Relaxed crystal structures

IrGa4Al (I4/mcm), relaxed in r2SCAN:
{"group": "I4/mcm", "cell": {"a": 6.445, "c": 9.595}, "sites": [["Ir", "4a", 0, 0, 0.25], ["Ga", "16l", 0.1496, 0.6496, 0.142], ["Al", "4c", 0, 0, 0]]}

Mg2CrGa3 (Cmcm), relaxed in r2SCAN:
{"group": "Cmcm", "cell": {"a": 5.483, "b": 8.761, "c": 8.594}, "sites": [["Mg", "8f", 0, 0.3253, 0.0674], ["Cr", "4c", 0, 0.8391, 0.25], ["Ga", "4a", 0, 0, 0], ["Ga", "8g", 0.2357, 0.5863, 0.25]]}

Y3IrGa3Ge2 (P-62m), relaxed in r2SCAN:
{"group": "P-62m", "cell": {"a": 6.967, "c": 4.197}, "sites": [["Y", "3f", 0.4113, 0, 0], ["Ir", "1a", 0, 0, 0], ["Ga", "3g", 0.7697, 0, 0.5], ["Ge", "2d", "1/3", "2/3", 0.5]]}

Ce2Ga3Sn3 (Pmmm), relaxed in r2SCAN:
{"group": "Pmmm", "cell": {"a": 4.464, "b": 4.531, "c": 9.298}, "sites": [["Ce", "2q", 0, 0, 0.2455], ["Ga", "1b", 0.5, 0, 0], ["Ga", "2t", 0.5, 0.5, 0.2299], ["Sn", "1d", 0.5, 0, 0.5], ["Sn", "1e", 0, 0.5, 0], ["Sn", "1g", 0, 0.5, 0.5]]}

Lu2Ni2GaGe3 (Amm2), relaxed in r2SCAN:
{"group": "Amm2", "cell": {"a": 3.957, "b": 3.952, "c": 17.304}, "sites": [["Lu", "2a", 0, 0, 0], ["Lu", "2b", 0.5, 0, 0.2191], ["Ni", "2a", 0, 0, 0.7817], ["Ni", "2b", 0.5, 0, 0.4377], ["Ga", "2a", 0, 0, 0.36], ["Ge", "2a", 0, 0, 0.652], ["Ge", "2b", 0.5, 0, 0.5674], ["Ge", "2b", 0.5, 0, 0.8591]]}

Lu2Ni2GaGe3 (Immm), relaxed in r2SCAN:
{"group": "Immm", "cell": {"a": 4.113, "b": 15.284, "c": 8.533}, "sites": [["Lu", "4j", 0.5, 0, 0.2749], ["Lu", "4g", 0, 0.2911, 0], ["Ni", "8l", 0, 0.1507, 0.2553], ["Ga", "4g", 0, 0.0811, 0], ["Ge", "4h", 0, 0.0795, 0.5], ["Ge", "8l", 0, 0.3096, 0.3437]]}

La2Ga3Sn3 (Pmmm), relaxed in r2SCAN:
{"group": "Pmmm", "cell": {"a": 4.5, "b": 4.57, "c": 9.688}, "sites": [["La", "2q", 0, 0, 0.2462], ["Ga", "1b", 0.5, 0, 0], ["Ga", "2t", 0.5, 0.5, 0.2177], ["Sn", "1d", 0.5, 0, 0.5], ["Sn", "1e", 0, 0.5, 0], ["Sn", "1g", 0, 0.5, 0.5]]}
